Relaxed structures: Mo3Si on InAlP2(001)

The contact is strained to fit the semiconductor's face, in one or more orientations, and the learned potential PET-MAD chose the terminations. DFT then relaxed each cell, with the semiconductor's middle held.

A periodic cell with two interfaces (Al23In24Mo73P54Si18), relaxed in r2SCAN:
192
Lattice="8.0236 0 0 0 12.0354 0 -2.1314 -4.6057 37.3621" pbc="T T T"
P 2.006 0 0
P 6.018 0 0
P 2.006 4.012 0
P 6.018 4.012 0
P 2.006 8.024 0
P 6.018 8.024 0
In 2.006 2.006 1.552
In 6.018 2.006 1.552
In 2.006 6.018 1.552
In 6.018 6.018 1.552
In 2.006 10.03 1.552
In 6.018 10.03 1.552
P 0 2.006 3.104
P 4.012 2.006 3.104
P 0 6.018 3.104
P 4.012 6.018 3.104
P 0 10.03 3.104
P 4.012 10.03 3.104
Al 0 0 4.398
Al 4.012 0 4.398
Al 0 4.012 4.398
Al 4.012 4.012 4.398
Al 0 8.024 4.398
Al 4.012 8.024 4.398
P 6.002 0.093 5.615
P 1.989 -0.045 5.701
P 2.015 3.987 5.7
P 6.058 4.103 5.689
P 1.981 7.937 5.747
P 6.021 7.991 5.747
In 5.729 10.131 7.07
In 2.159 1.972 7.236
In 6.101 2.081 7.177
In 1.687 9.964 7.23
In 2.157 5.915 7.354
In 6.254 5.997 7.417
P 0.081 1.763 8.741
P 3.723 10.118 8.686
P 4.183 2.229 8.787
P -0.416 10.303 8.776
P 4.189 5.873 8.898
P 0.265 5.871 9.065
Al 4.492 8.092 9.643
Al 3.859 0.162 9.815
Al 0.228 3.724 9.909
P 6.728 8.694 9.942
Al 7.429 0.057 10.316
Mo 4.419 4.009 10.594
Al -0.022 7.365 11.325
P 5.333 -0.453 11.614
P 1.323 -0.513 11.732
P 2.442 3.376 11.651
P 6.504 3.452 11.663
P 3.9 7.532 11.845
Mo 3.34 1.047 12.238
Mo 0.409 1.902 12.248
Mo 5.715 5.843 12.245
Mo 0.653 4.997 12.287
Mo 6.029 9.24 12.27
Mo 3.097 9.894 12.312
Mo 3.183 5.45 13.234
Mo 7.242 -0.529 13.31
Mo 5.874 1.464 13.32
Mo 4.521 3.456 13.347
Mo 1.853 7.483 13.256
Mo 0.536 9.482 13.292
Mo 4.511 -1.065 14.045
Mo -0.79 4.024 14.043
Mo 7.183 6.978 14.001
Mo 1.909 0.04 14.086
Mo 1.833 2.932 14.074
Mo 4.62 8.032 14.085
Si -0.133 1.492 14.989
Si 3.854 1.465 15.01
Si 1.171 5.476 14.96
Si 5.21 5.504 14.968
Si 2.555 9.5 14.968
Si 6.53 9.494 14.994
Mo 3.207 6.985 15.847
Mo 0.509 7.985 15.821
Mo 0.536 -1.036 15.855
Mo 5.867 -0.035 15.871
Mo 5.881 2.987 15.872
Mo 3.179 3.993 15.863
Mo 3.198 -0.536 16.746
Mo -0.82 5.48 16.725
Mo 5.879 7.49 16.75
Mo 4.531 9.491 16.737
Mo 1.856 1.471 16.75
Mo 0.519 3.482 16.753
Mo -0.807 -2.038 17.623
Mo -0.811 0.964 17.619
Mo 4.53 1.99 17.618
Mo 4.536 4.983 17.623
Mo 1.859 6 17.62
Mo 1.857 8.982 17.617
Si 1.196 -0.535 18.502
Si 5.205 -0.54 18.504
Si 2.526 3.491 18.503
Si 6.542 3.484 18.509
Si -0.143 7.484 18.501
Si 3.869 7.494 18.501
Mo 3.203 -2.039 19.378
Mo 3.196 0.96 19.389
Mo 0.528 1.996 19.388
Mo 0.517 4.982 19.384
Mo 5.874 6.004 19.39
Mo 5.875 8.982 19.397
Mo -0.809 -0.535 20.243
Mo 5.87 1.47 20.241
Mo 4.531 3.484 20.244
Mo 3.198 5.49 20.265
Mo 1.858 7.489 20.254
Mo 0.522 9.49 20.257
Mo 1.859 -0.04 21.148
Mo 4.549 -1.047 21.152
Mo 1.859 2.984 21.15
Mo -0.828 3.992 21.156
Mo -0.8 6.996 21.181
Mo 4.52 7.987 21.177
Si 2.506 -2.562 22.036
Si 6.566 -2.546 22.038
Si -0.175 1.46 22
Si 3.896 1.485 22
Si 1.212 5.505 22.042
Si 5.177 5.496 22.037
Mo 0.484 -1.073 22.927
Mo 5.919 0.001 22.922
Mo 5.823 2.946 22.923
Mo 3.237 4.016 22.928
Mo 3.146 6.964 22.984
Mo 0.569 8.018 22.986
Mo 4.562 -2.522 23.739
Mo 3.221 -0.519 23.704
Mo 1.863 1.473 23.692
Mo 0.501 3.463 23.708
Mo -0.843 5.466 23.744
Mo 5.87 7.489 23.768
Mo 2.165 -2.816 24.817
Mo -0.89 -2.13 24.835
Mo -0.622 1.119 24.785
Mo 4.345 1.822 24.791
Mo 4.611 5.076 24.828
Mo 1.551 5.767 24.818
P 1.177 -0.545 25.209
P 2.547 3.49 25.212
P 5.31 -0.466 25.266
P 6.437 3.411 25.265
P 3.828 7.415 25.298
P -0.116 7.561 25.297
In 3.554 -2.506 27.342
In 0.198 5.406 27.342
In -0.345 -2.439 27.526
In -0.201 1.331 27.501
In 3.956 1.525 27.503
In 4.096 5.31 27.527
P 5.61 -2.626 29.004
P 1.877 1.404 29.023
P 6.167 5.445 29.008
P 1.674 -2.617 29.106
P 2.077 5.427 29.111
P 5.889 1.406 29.168
Al 5.889 7.428 30.338
Al 1.788 -0.599 30.371
Al 5.781 -0.641 30.378
Al 1.968 3.407 30.371
Al 6.001 3.455 30.377
Al 1.877 7.425 30.403
P -0.214 -0.6 31.666
P 3.793 -0.596 31.677
P -0.036 3.418 31.677
P 3.972 3.422 31.664
P -0.143 7.432 31.672
P 3.898 7.427 31.673
In -0.125 -2.6 33.222
In 3.886 -2.6 33.222
In -0.125 1.412 33.222
In 3.886 1.412 33.222
In -0.125 5.424 33.222
In 3.886 5.424 33.222
P 1.88 -2.6 34.774
P 5.892 -2.6 34.774
P 1.88 1.412 34.774
P 5.892 1.412 34.774
P 1.88 5.424 34.774
P 5.892 5.424 34.774
Al 1.88 -0.594 36.068
Al 5.892 -0.594 36.068
Al 1.88 3.418 36.068
Al 5.892 3.418 36.068
Al 1.88 7.43 36.068
Al 5.892 7.43 36.068
